Relaxed point defects in TlSbO3 (R-3)

Each is one defect in a periodic cell, named by the atoms that it adds and removes. Nearby atoms may have rearranged, and its site needn't be the most stable one. Unless it was free, the lattice is the bulk crystal's, which may come from another functional.

One Tl vacancy (O84Sb28Tl27, charge -1), loosely relaxed in r2SCAN+rVV10:
139
Lattice="10.6447 9.2186 0 -2.6612 13.8279 0 2.6612 7.6822 14.0436" pbc="T T T"
Tl -0.004 3.083 0.882
Tl 2.656 7.684 0.894
Tl 7.974 7.68 0.881
Tl 0.004 12.288 0.88
Tl 5.314 12.314 0.888
Tl 2.676 16.899 0.886
Tl 7.972 16.894 0.888
O 1.012 4.833 2.418
O 3.679 5.931 2.421
O 0.625 7.677 2.426
O 5.945 7.688 2.412
O 3.662 9.444 2.426
O 8.988 9.439 2.4
O 1.008 10.532 2.419
O 6.325 10.539 2.409
O 3.285 12.294 2.421
O 8.608 12.293 2.413
O 6.334 14.05 2.427
O 1.008 14.052 2.414
O -1.65 15.15 2.396
O 3.67 15.143 2.423
O 8.994 15.144 2.422
O 0.632 16.91 2.408
O 5.949 16.906 2.424
O 3.673 18.66 2.422
O 8.994 18.651 2.417
O 6.336 19.754 2.413
O 8.614 21.51 2.398
Sb 2.661 4.615 3.525
Sb -0.005 6.138 3.541
Sb 5.329 6.154 3.537
Sb -0.004 9.217 3.531
Sb 5.314 9.223 3.524
Sb 2.648 10.763 3.54
Sb 7.974 10.753 3.519
Sb 2.65 13.826 3.533
Sb 7.986 13.827 3.534
Sb -0.005 15.375 3.517
Sb 5.318 15.368 3.534
Sb 5.319 18.448 3.533
Sb 7.986 19.976 3.521
Sb 7.979 23.05 3.5
O 1.653 5.936 4.635
O 4.68 7.689 4.636
O 1.644 9.435 4.641
O 6.964 9.442 4.63
O 4.304 10.543 4.638
O 9.622 10.525 4.619
O 2.01 12.298 4.645
O 7.344 12.288 4.634
O 9.632 14.037 4.645
O -1.029 14.066 4.622
O 4.301 14.054 4.643
O 6.967 15.147 4.641
O 1.641 15.156 4.629
O -0.634 16.906 4.63
O 4.689 16.907 4.643
O 10.008 16.899 4.645
O 1.648 18.662 4.639
O 6.972 18.663 4.635
O 4.317 19.773 4.64
O 9.628 19.759 4.632
O 7.364 21.518 4.623
Tl 2.659 7.685 6.171
Tl 10.645 12.148 6.245
Tl 5.318 12.293 6.165
Tl -0.133 12.366 6.245
Tl 2.655 16.903 6.166
Tl 7.975 16.905 6.169
Tl 5.435 21.583 6.24
Tl 5.339 9.219 7.895
Tl 2.664 13.824 7.892
Tl 7.981 13.834 7.891
Tl -0.013 18.432 7.891
Tl 5.314 18.438 7.895
Tl 10.636 18.458 7.893
O 3.302 9.216 9.428
O 1.028 10.967 9.404
O 6.317 10.984 9.408
O 3.673 12.077 9.425
O 8.972 12.11 9.416
O 0.672 13.826 9.415
O 5.952 13.831 9.423
O 11.266 13.848 9.396
O 3.671 15.579 9.426
O 8.985 15.582 9.425
O 1.028 16.688 9.399
O 6.328 16.681 9.423
O 11.653 16.693 9.425
O 3.294 18.434 9.427
O 8.607 18.42 9.401
O 1.001 20.184 9.43
O 6.306 20.155 9.425
O 9.025 21.242 9.362
O 3.657 21.278 9.404
O 5.893 23.043 9.366
O 9.016 24.854 9.36
Sb 2.658 7.683 10.537
Sb 2.658 10.756 10.528
Sb 5.323 12.292 10.535
Sb 5.318 15.365 10.532
Sb 10.64 15.365 10.524
Sb 2.653 16.898 10.534
Sb 7.979 16.906 10.533
Sb 2.658 19.975 10.53
Sb 7.992 19.993 10.485
Sb 5.324 21.529 10.497
Sb 10.622 21.508 10.491
Sb 5.329 24.565 10.485
Sb 10.618 24.586 10.477
Sb 7.99 26.106 10.489
O 2.025 9.221 11.644
O 4.303 10.98 11.646
O 1.629 12.071 11.621
O 6.977 12.059 11.622
O 4.69 13.828 11.647
O 10.021 13.818 11.621
O 1.621 15.587 11.621
O 6.964 15.59 11.646
O 12.286 15.584 11.641
O 4.303 16.68 11.644
O 9.628 16.681 11.639
O 2.028 18.438 11.645
O 7.361 18.455 11.625
O 4.308 20.212 11.629
O 9.627 20.196 11.636
O 1.646 21.293 11.643
O 6.973 21.301 11.605
O 9.998 23.05 11.601
O 4.689 23.051 11.639
O 6.972 24.796 11.605
O 9.63 25.904 11.628
Tl 2.625 13.829 13.138
Tl 7.996 13.805 13.136
Tl 5.336 18.46 13.138
Tl 7.982 23.048 13.109
Tl 10.625 27.634 13.148
Tl 10.624 18.461 13.15
Tl 2.687 23.048 13.151
